Relaxed structures: Ag(111) on BaSO4(001) (baryte structure)

The metal film is strained to fit the substrate, and the learned potential PET-MAD placed it. DFT then relaxed the substrate's upper half and the film's two nearest planes, with the rest of the film rigid.

The interface (52 Ag, 16 Ba, 64 O and 16 S atoms), relaxed in r2SCAN+rVV10:
148
Lattice="-8.8478 5.4079 0 -8.8478 -5.4079 0 0 0 34.0096" pbc="T T F"
O -7.122 -4.297 5.5
O -7.122 1.111 5.5
O -9.556 -4.53 5.826
O -9.556 0.878 5.826
S -8.257 -4.295 6.445
O -12.533 -2.902 6.386
Ba -14.875 -1.533 6.414
Ba -6.027 -1.533 6.414
S -8.257 1.113 6.445
O -12.533 2.506 6.386
O -12.686 0.068 6.521
O -3.839 0.068 6.521
O -8.248 -2.985 7.187
O -8.248 2.423 7.187
S -12.711 1.338 7.285
S -3.863 1.338 7.285
Ba -10.505 -1.332 7.543
O -16.868 0.027 7.463
O -8.02 0.027 7.463
Ba -10.506 4.075 7.543
O -14.021 1.474 7.966
O -5.173 1.474 7.966
O -11.592 1.321 8.265
O -2.744 1.321 8.265
O -14.942 -1.347 9.077
O -6.094 -1.347 9.077
O -12.517 -1.388 9.445
O -3.669 -1.388 9.445
Ba -7.23 -4.077 9.808
Ba -7.23 1.331 9.808
O -9.555 -2.539 10
O -9.586 -0.136 10.01
O -0.738 -0.136 10.01
O -9.555 2.869 10
S -13.844 -1.364 10.074
S -4.996 -1.364 10.074
O -5.162 -2.562 10.94
S -9.422 -1.339 10.877
O -13.977 -0.153 10.929
O -5.129 -0.153 10.929
O -5.162 2.846 10.94
S -9.422 4.069 10.877
Ba -11.646 1.37 11.076
Ba -2.798 1.37 11.076
O -8.092 -1.325 11.498
O -8.092 4.083 11.498
O -10.514 -1.352 11.875
O -10.514 4.056 11.875
O -7.194 -4.062 12.624
O -7.193 1.355 12.626
O -9.617 -4.045 12.986
O -9.617 1.365 12.992
Ba -14.918 -1.33 13.416
Ba -6.065 -1.328 13.406
O -12.563 0.163 13.548
S -8.291 -4.04 13.615
O -12.581 -2.83 13.561
O -3.719 0.17 13.555
S -8.29 1.365 13.619
O -12.579 2.572 13.564
S -12.717 1.361 14.419
S -3.863 1.371 14.423
O -8.14 -2.826 14.468
O -17.003 0.177 14.508
O -8.151 0.168 14.5
O -8.14 2.573 14.482
Ba -10.496 -1.343 14.668
Ba -10.488 4.065 14.669
O -14.042 1.343 15.051
O -5.179 1.363 15.073
O -11.618 1.366 15.412
O -2.748 1.382 15.401
O -6.132 -1.343 16.229
O -15.011 -1.365 16.27
O -3.703 -1.218 16.512
O -12.575 -1.27 16.58
Ba -7.196 -4.011 16.958
O -9.636 -2.635 17.044
Ba -7.214 1.357 16.973
O -9.656 2.784 17.053
S -5.006 -1.339 17.203
O -9.517 -0.221 17.195
S -13.894 -1.356 17.254
O -0.613 -0.22 17.3
O -5.045 -2.607 17.971
S -9.42 -1.489 17.985
O -5.107 2.8 18.048
S -9.493 3.893 18.046
O -14.054 -0.168 18.132
O -5.172 -0.173 18.108
Ba -11.719 1.212 18.12
Ba -2.867 1.256 18.108
O -8.097 -1.612 18.594
O -8.241 3.681 18.78
O -10.696 3.898 18.917
O -10.531 -1.498 18.97
Ag -7.064 -2.416 21.348
Ag -5.03 -0.331 21.35
Ag -9.104 -4.474 21.408
Ag -9.81 -1.585 21.407
Ag -2.302 -1.164 21.398
Ag -12.54 -0.744 21.423
Ag -15.235 0.11 21.364
Ag -7.747 0.509 21.392
Ag -13.193 2.154 21.409
Ag -5.672 2.559 21.372
Ag -8.393 3.392 21.358
Ag -10.47 1.321 21.467
Ag -2.984 1.721 21.491
Ag -7.46 -4.036 23.707
Ag -10.181 -3.204 23.739
Ag -12.921 -2.373 23.74
Ag -5.441 -1.951 23.7
Ag -8.151 -1.129 23.697
Ag -10.869 -0.314 23.739
Ag -3.384 0.085 23.735
Ag -13.598 0.537 23.732
Ag -6.099 0.947 23.709
Ag -8.816 1.8 23.719
Ag -11.557 2.626 23.733
Ag -6.782 3.869 23.689
Ag -9.497 4.682 23.701
Ag -8.554 -2.768 26.039
Ag -11.276 -1.936 26.039
Ag -3.79 -1.52 26.039
Ag -13.999 -1.104 26.039
Ag -6.512 -0.688 26.039
Ag -16.721 -0.272 26.039
Ag -9.235 0.144 26.039
Ag -1.748 0.56 26.039
Ag -11.957 0.976 26.039
Ag -4.471 1.392 26.039
Ag -14.68 1.808 26.039
Ag -7.193 2.224 26.039
Ag -9.915 3.056 26.039
Ag -9.008 -4.432 28.392
Ag -11.73 -3.6 28.392
Ag -6.966 -2.352 28.392
Ag -9.688 -1.52 28.392
Ag -2.202 -1.104 28.392
Ag -12.411 -0.688 28.392
Ag -4.924 -0.272 28.392
Ag -15.133 0.144 28.392
Ag -7.647 0.56 28.392
Ag -10.369 1.392 28.392
Ag -13.091 2.224 28.392
Ag -5.605 2.64 28.392
Ag -8.327 3.472 28.392

The substrate's slab alone (16 Ba, 64 O and 16 S atoms), relaxed in r2SCAN+rVV10:
96
Lattice="-8.8478 5.4079 0 -8.8478 -5.4079 0 0 0 34.0096" pbc="T T F"
O -7.122 -4.297 5.5
O -7.122 1.111 5.5
O -9.556 -4.53 5.826
O -9.556 0.878 5.826
S -8.257 -4.295 6.445
O -12.533 -2.902 6.386
Ba -14.875 -1.533 6.413
Ba -6.027 -1.533 6.413
S -8.257 1.113 6.445
O -12.533 2.506 6.386
O -12.686 0.068 6.521
O -3.839 0.068 6.521
O -8.248 -2.985 7.187
O -8.248 2.423 7.187
S -12.711 1.338 7.285
S -3.863 1.338 7.285
Ba -10.505 -1.332 7.543
O -16.868 0.027 7.463
O -8.02 0.027 7.463
Ba -10.506 4.075 7.543
O -14.021 1.474 7.966
O -5.173 1.474 7.966
O -11.592 1.321 8.265
O -2.744 1.321 8.265
O -14.942 -1.347 9.077
O -6.094 -1.347 9.077
O -12.517 -1.388 9.445
O -3.669 -1.388 9.445
Ba -7.23 -4.077 9.808
Ba -7.23 1.331 9.808
O -9.555 -2.539 10
O -9.586 -0.136 10.01
O -0.738 -0.136 10.01
O -9.555 2.869 10
S -13.844 -1.364 10.074
S -4.996 -1.364 10.074
O -5.162 -2.562 10.94
S -9.422 -1.339 10.877
O -13.977 -0.153 10.929
O -5.129 -0.153 10.929
O -5.162 2.846 10.94
S -9.422 4.069 10.877
Ba -11.646 1.37 11.076
Ba -2.798 1.37 11.076
O -8.092 -1.325 11.498
O -8.092 4.083 11.498
O -10.514 -1.352 11.875
O -10.514 4.056 11.875
O -7.199 -4.057 12.614
O -7.197 1.352 12.614
O -9.622 -4.041 12.981
O -9.621 1.369 12.98
Ba -14.916 -1.323 13.409
Ba -6.068 -1.324 13.407
O -12.562 0.17 13.54
O -3.716 0.171 13.542
S -8.294 -4.038 13.607
O -12.579 -2.827 13.55
S -8.293 1.37 13.606
O -12.579 2.579 13.551
S -12.72 1.369 14.406
S -3.872 1.372 14.407
O -8.143 -2.825 14.462
O -17.004 0.18 14.497
O -8.156 0.179 14.496
O -8.141 2.583 14.463
Ba -10.49 -1.338 14.677
Ba -10.489 4.069 14.677
O -14.046 1.355 15.039
O -5.196 1.36 15.042
O -11.62 1.379 15.402
O -2.771 1.382 15.401
O -14.996 -1.35 16.225
O -6.143 -1.349 16.215
O -12.565 -1.213 16.518
O -3.713 -1.214 16.505
Ba -7.228 -4 16.943
Ba -7.226 1.404 16.942
O -9.704 -2.635 17.033
O -9.698 2.773 17.036
S -13.874 -1.333 17.203
S -5.021 -1.333 17.191
O -9.503 -0.23 17.265
O -0.657 -0.232 17.272
O -5.053 -2.597 17.965
S -9.474 -1.528 18.032
O -5.058 2.812 17.978
S -9.484 3.878 18.038
O -14.044 -0.155 18.091
O -5.188 -0.158 18.081
Ba -11.709 1.221 18.061
Ba -2.86 1.224 18.061
O -8.167 -1.731 18.646
O -8.191 3.675 18.674
O -10.605 -1.525 18.982
O -10.631 3.877 18.969

The substrate's slab alone (16 Ba, 64 O and 16 S atoms), relaxed in r2SCAN+rVV10:
96
Lattice="-8.8478 5.4079 0 -8.8478 -5.4079 0 0 0 34.0096" pbc="T T F"
O -7.122 -4.297 5.5
O -7.122 1.111 5.5
O -9.556 -4.53 5.826
O -9.556 0.878 5.826
S -8.257 -4.295 6.445
O -12.533 -2.902 6.386
Ba -14.875 -1.533 6.413
Ba -6.027 -1.533 6.413
S -8.257 1.113 6.445
O -12.533 2.506 6.386
O -12.686 0.068 6.521
O -3.839 0.068 6.521
O -8.248 -2.985 7.187
O -8.248 2.423 7.187
S -12.711 1.338 7.285
S -3.863 1.338 7.285
Ba -10.505 -1.332 7.543
O -16.868 0.027 7.463
O -8.02 0.027 7.463
Ba -10.506 4.075 7.543
O -14.021 1.474 7.966
O -5.173 1.474 7.966
O -11.592 1.321 8.265
O -2.744 1.321 8.265
O -14.942 -1.347 9.077
O -6.094 -1.347 9.077
O -12.517 -1.388 9.445
O -3.669 -1.388 9.445
Ba -7.23 -4.077 9.808
Ba -7.23 1.331 9.808
O -9.555 -2.539 10
O -9.586 -0.136 10.01
O -0.738 -0.136 10.01
O -9.555 2.869 10
S -13.844 -1.364 10.074
S -4.996 -1.364 10.074
O -5.162 -2.562 10.94
S -9.422 -1.339 10.877
O -13.977 -0.153 10.929
O -5.129 -0.153 10.929
O -5.162 2.846 10.94
S -9.422 4.069 10.877
Ba -11.646 1.37 11.076
Ba -2.798 1.37 11.076
O -8.092 -1.325 11.498
O -8.092 4.083 11.498
O -10.514 -1.352 11.875
O -10.514 4.056 11.875
O -7.182 -4.056 12.606
O -7.182 1.352 12.606
O -9.605 -4.082 12.979
O -9.605 1.326 12.979
Ba -14.901 -1.364 13.403
Ba -6.053 -1.364 13.403
O -12.537 -2.839 13.538
O -12.537 2.568 13.538
S -8.276 -4.066 13.602
O -12.571 0.159 13.551
O -3.723 0.159 13.551
S -8.276 1.341 13.602
S -12.704 1.371 14.405
S -3.856 1.371 14.405
O -8.145 -2.864 14.477
O -16.961 0.141 14.473
O -8.114 0.141 14.473
O -8.145 2.544 14.477
Ba -10.469 -1.325 14.673
Ba -10.469 4.083 14.673
O -14.03 1.397 15.034
O -5.182 1.397 15.034
O -11.606 1.354 15.402
O -2.758 1.354 15.402
O -14.957 -1.314 16.214
O -6.11 -1.314 16.214
O -12.529 -1.464 16.513
O -3.682 -1.464 16.513
Ba -7.196 -4.066 16.936
Ba -7.196 1.342 16.936
O -9.681 -0.014 17.023
O -0.833 -0.014 17.023
S -13.839 -1.329 17.193
S -4.991 -1.329 17.193
O -9.464 -2.415 17.27
O -9.464 2.993 17.27
S -9.445 -1.113 18.027
O -13.864 -0.058 17.957
O -5.016 -0.058 17.957
S -9.444 4.295 18.027
O -5.168 -2.496 18.093
Ba -11.676 1.541 18.065
Ba -2.829 1.541 18.065
O -5.168 2.912 18.093
O -8.141 -0.896 18.643
O -8.141 4.512 18.643
O -10.575 -1.116 18.977
O -10.575 4.291 18.977

The strained film alone (52 Ag atoms), relaxed in r2SCAN+rVV10:
52
Lattice="-8.8478 5.4079 0 -8.8478 -5.4079 0 0 0 34.0096" pbc="T T F"
Ag -9.125 -5.189 21.196
Ag -7.084 -3.109 21.196
Ag -9.806 -2.277 21.196
Ag -12.528 -1.445 21.196
Ag -5.042 -1.029 21.196
Ag -15.251 -0.613 21.196
Ag -7.764 -0.197 21.196
Ag -10.487 0.635 21.196
Ag -3 1.051 21.196
Ag -13.209 1.467 21.196
Ag -5.722 1.883 21.196
Ag -8.445 2.715 21.196
Ag -11.167 3.547 21.196
Ag -10.205 -3.901 23.516
Ag -5.441 -2.653 23.516
Ag -8.163 -1.821 23.516
Ag -10.885 -0.989 23.516
Ag -3.399 -0.573 23.516
Ag -13.608 -0.157 23.516
Ag -6.121 0.259 23.516
Ag -16.33 0.675 23.516
Ag -8.844 1.091 23.516
Ag -11.566 1.923 23.516
Ag -4.079 2.339 23.516
Ag -6.802 3.171 23.516
Ag -9.524 4.003 23.516
Ag -8.564 -3.449 25.829
Ag -11.286 -2.617 25.829
Ag -3.8 -2.201 25.829
Ag -14.009 -1.785 25.829
Ag -6.522 -1.369 25.829
Ag -9.245 -0.537 25.829
Ag -1.758 -0.121 25.829
Ag -11.967 0.295 25.829
Ag -4.48 0.711 25.829
Ag -14.689 1.127 25.829
Ag -7.203 1.543 25.829
Ag -9.925 2.375 25.829
Ag -7.883 4.455 25.829
Ag -9.018 -5.113 28.182
Ag -6.976 -3.033 28.182
Ag -9.698 -2.201 28.182
Ag -12.421 -1.369 28.182
Ag -4.934 -0.953 28.182
Ag -15.143 -0.537 28.182
Ag -7.656 -0.121 28.182
Ag -10.379 0.711 28.182
Ag -2.892 1.127 28.182
Ag -13.101 1.543 28.182
Ag -5.615 1.959 28.182
Ag -8.337 2.791 28.182
Ag -11.059 3.623 28.182
